Relaxed structures from a DFT study of C on Si's site next to interstitial Cl in Si (Fd-3m)

They can include metastable forms, forms that only their symmetry keeps from distorting, and reference structures, such as a clean host or a free molecule. Many lattices were held, and may come from another functional. Learned potentials proposed many of the starting structures, and made any amorphous part.

A supercell with the defect (1 C, 1 Cl and 63 Si atoms, charge +1), relaxed in r2SCAN:
65
Lattice="10.8884 0 0 0 0 10.8885 0 -10.8885 0" pbc="T T T"
Si 6.111 -10.237 0.626
Si 3.388 -7.443 0.627
Si 0.668 -10.165 0.693
Si 8.873 -7.472 0.656
Si 6.149 -4.747 0.666
Si 3.463 -1.969 0.742
Si 8.78 -2.025 0.679
Si 0.54 -4.744 0.85
Si 4.754 -8.847 2.009
Si 10.204 -8.819 2.05
Si 2.04 -6.11 2.046
Si 7.504 -6.121 2.02
Si 7.455 -0.661 2.045
Si 4.773 -3.423 2.051
Si 2.018 -0.663 2.058
Si 10.091 -3.373 2.164
Si 3.409 -10.26 3.41
Si 8.857 -10.209 3.397
Si 0.68 -7.483 3.412
Si 6.151 -7.482 3.38
Si 3.41 -4.78 3.409
Si 6.122 -2.043 3.41
Si 8.775 -4.783 3.48
Si 0.706 -2.046 3.461
Si 2.029 -8.924 4.708
Si 7.501 -8.847 4.749
Si 4.81 -6.092 4.764
Si 10.222 -6.109 4.781
Si 2.122 -3.419 4.824
Si 7.458 -3.379 4.807
Si 4.761 -0.752 4.824
Si 10.223 -0.671 4.777
Si 3.49 -7.637 5.959
Si 6.155 -10.243 6.099
Si 8.849 -7.477 6.115
Si 0.729 -4.775 6.137
Si 8.88 -2.056 6.13
Si 0.728 -10.265 6.153
Si 6.039 -4.601 6.216
Si 3.613 -2.269 6.313
Si 2.201 -6.263 7.264
C 4.89 -3.452 7.384
Si 4.801 -8.889 7.456
Si 10.233 -8.844 7.486
Si 7.472 -6.076 7.466
Si 10.241 -3.396 7.524
Si 2.115 -0.775 7.534
Si 7.45 -0.752 7.465
Si 4.017 -4.939 8.264
Si 5.973 -2.261 8.626
Si 3.411 -10.21 8.835
Si 8.754 -10.17 8.821
Si 6.155 -7.502 8.809
Si 0.764 -7.449 8.813
Si 8.856 -4.765 8.848
Si 0.502 -1.837 8.922
Cl 2.197 -4.133 8.998
Si 4.85 -6.104 10.147
Si 7.445 -3.4 10.136
Si 4.772 -0.753 10.095
Si 2.05 -8.847 10.191
Si 7.471 -8.822 10.202
Si 10.25 -6.095 10.19
Si 10.06 -0.528 10.263
Si 1.609 -2.941 10.699

A supercell with the defect (1 C, 1 Cl and 63 Si atoms, charge +1), relaxed in HSE06:
65
Lattice="10.8884 0 0 0 0 10.8885 0 -10.8885 0" pbc="T T T"
Si 6.111 -10.238 0.626
Si 3.389 -7.445 0.629
Si 0.669 -10.168 0.691
Si 8.873 -7.473 0.655
Si 6.15 -4.748 0.667
Si 3.464 -1.969 0.743
Si 8.781 -2.026 0.676
Si 0.541 -4.746 0.85
Si 4.755 -8.848 2.011
Si 10.205 -8.821 2.048
Si 2.041 -6.111 2.048
Si 7.505 -6.121 2.021
Si 7.457 -0.661 2.043
Si 4.774 -3.423 2.052
Si 2.02 -0.663 2.057
Si 10.092 -3.374 2.163
Si 3.41 -10.261 3.411
Si 8.857 -10.209 3.397
Si 0.68 -7.485 3.412
Si 6.15 -7.481 3.382
Si 3.41 -4.781 3.41
Si 6.123 -2.042 3.41
Si 8.776 -4.783 3.482
Si 0.707 -2.047 3.46
Si 2.029 -8.925 4.707
Si 7.501 -8.847 4.749
Si 4.809 -6.09 4.768
Si 10.223 -6.11 4.782
Si 2.123 -3.419 4.824
Si 7.458 -3.377 4.808
Si 4.762 -0.753 4.824
Si 10.224 -0.671 4.776
Si 3.488 -7.637 5.96
Si 6.154 -10.242 6.099
Si 8.846 -7.475 6.117
Si 0.73 -4.775 6.139
Si 8.881 -2.056 6.131
Si 0.728 -10.265 6.154
Si 6.035 -4.596 6.22
Si 3.616 -2.272 6.315
Si 2.204 -6.261 7.266
C 4.888 -3.45 7.385
Si 4.8 -8.889 7.455
Si 10.234 -8.842 7.486
Si 7.468 -6.074 7.467
Si 10.241 -3.397 7.524
Si 2.117 -0.776 7.533
Si 7.449 -0.752 7.464
Si 4.016 -4.937 8.262
Si 5.97 -2.264 8.622
Si 3.41 -10.21 8.835
Si 8.753 -10.17 8.82
Si 6.153 -7.502 8.809
Si 0.765 -7.448 8.814
Si 8.855 -4.765 8.848
Si 0.502 -1.838 8.921
Cl 2.193 -4.125 8.99
Si 4.85 -6.105 10.148
Si 7.443 -3.4 10.135
Si 4.773 -0.753 10.093
Si 2.051 -8.847 10.191
Si 7.47 -8.821 10.201
Si 10.25 -6.095 10.189
Si 10.06 -0.528 10.261
Si 1.608 -2.942 10.698

A supercell with the defect (1 C, 1 Cl and 63 Si atoms, charge +1), relaxed in PBEsol:
65
Lattice="10.8884 0 0 0 0 10.8885 0 -10.8885 0" pbc="T T T"
Si 6.113 -10.237 0.624
Si 3.386 -7.451 0.633
Si 0.669 -10.17 0.691
Si 8.879 -7.473 0.652
Si 6.155 -4.745 0.67
Si 3.486 -1.975 0.73
Si 8.783 -2.032 0.677
Si 0.544 -4.751 0.853
Si 4.755 -8.852 2.012
Si 7.509 -6.125 2.019
Si 2.019 -0.678 2.042
Si 7.457 -0.663 2.043
Si 10.206 -8.821 2.05
Si 2.04 -6.117 2.052
Si 4.779 -3.428 2.057
Si 10.092 -3.377 2.169
Si 3.405 -10.269 3.407
Si 8.857 -10.21 3.396
Si 0.674 -7.483 3.418
Si 6.149 -7.48 3.382
Si 3.409 -4.783 3.412
Si 6.122 -2.04 3.413
Si 8.772 -4.788 3.485
Si 0.711 -2.05 3.46
Si 2.021 -8.932 4.705
Si 7.501 -8.846 4.748
Si 4.814 -6.085 4.771
Si 10.221 -6.105 4.79
Si 2.128 -3.416 4.829
Si 7.458 -3.377 4.81
Si 4.755 -0.754 4.828
Si 10.227 -0.67 4.775
Si 3.494 -7.644 5.95
Si 6.155 -10.242 6.097
Si 8.846 -7.477 6.119
Si 0.732 -4.772 6.144
Si 8.889 -2.06 6.13
Si 0.73 -10.271 6.161
Si 6.033 -4.591 6.224
Si 3.622 -2.277 6.322
Si 2.204 -6.263 7.265
C 4.89 -3.444 7.386
Si 4.802 -8.887 7.456
Si 10.235 -8.843 7.488
Si 7.465 -6.071 7.465
Si 10.247 -3.397 7.529
Si 2.123 -0.783 7.532
Si 7.45 -0.757 7.461
Si 4.023 -4.942 8.26
Si 5.969 -2.265 8.616
Si 3.409 -10.207 8.832
Si 8.743 -10.166 8.815
Si 6.143 -7.49 8.811
Si 0.766 -7.444 8.812
Si 8.854 -4.765 8.847
Si 0.501 -1.83 8.92
Cl 2.171 -4.113 8.96
Si 7.441 -3.397 10.131
Si 4.783 -0.748 10.083
Si 2.047 -8.849 10.19
Si 7.466 -8.813 10.201
Si 4.835 -6.094 10.16
Si 10.253 -6.092 10.188
Si 10.049 -0.521 10.265
Si 1.603 -2.929 10.714

A supercell with the defect (1 C, 1 Cl and 63 Si atoms, charge +1), relaxed in RPBE:
65
Lattice="10.8884 0 0 0 0 10.8885 0 -10.8885 0" pbc="T T T"
Si 6.11 -10.237 0.626
Si 3.388 -7.446 0.629
Si 0.67 -10.167 0.69
Si 8.875 -7.473 0.653
Si 6.153 -4.745 0.667
Si 3.478 -1.97 0.738
Si 8.783 -2.028 0.679
Si 0.539 -4.75 0.855
Si 4.754 -8.848 2.01
Si 10.205 -8.821 2.049
Si 2.041 -6.114 2.049
Si 7.506 -6.123 2.019
Si 2.019 -0.669 2.049
Si 7.456 -0.661 2.044
Si 4.777 -3.426 2.055
Si 10.089 -3.375 2.168
Si 3.408 -10.263 3.408
Si 8.857 -10.209 3.396
Si 0.678 -7.484 3.414
Si 6.149 -7.481 3.38
Si 3.41 -4.781 3.411
Si 6.122 -2.042 3.411
Si 8.773 -4.787 3.484
Si 0.709 -2.048 3.458
Si 2.023 -8.929 4.707
Si 7.501 -8.846 4.749
Si 4.813 -6.088 4.768
Si 10.222 -6.109 4.784
Si 2.124 -3.415 4.824
Si 7.458 -3.378 4.808
Si 4.757 -0.752 4.824
Si 10.225 -0.671 4.775
Si 3.493 -7.642 5.954
Si 6.155 -10.243 6.097
Si 8.846 -7.476 6.118
Si 0.73 -4.773 6.138
Si 8.885 -2.057 6.13
Si 0.728 -10.268 6.158
Si 6.036 -4.598 6.219
Si 3.615 -2.268 6.314
Si 2.199 -6.265 7.263
C 4.891 -3.442 7.385
Si 4.802 -8.889 7.456
Si 10.234 -8.844 7.486
Si 7.467 -6.074 7.466
Si 10.244 -3.397 7.525
Si 2.119 -0.778 7.53
Si 7.451 -0.753 7.464
Si 4.027 -4.952 8.255
Si 5.974 -2.259 8.624
Si 3.41 -10.208 8.833
Si 8.749 -10.168 8.816
Si 6.15 -7.498 8.81
Si 0.764 -7.448 8.811
Si 8.855 -4.764 8.847
Si 0.503 -1.834 8.918
Cl 2.181 -4.137 8.993
Si 7.445 -3.396 10.134
Si 4.779 -0.749 10.089
Si 2.049 -8.847 10.189
Si 7.469 -8.819 10.203
Si 4.844 -6.102 10.155
Si 10.25 -6.095 10.189
Si 10.055 -0.525 10.264
Si 1.597 -2.925 10.72
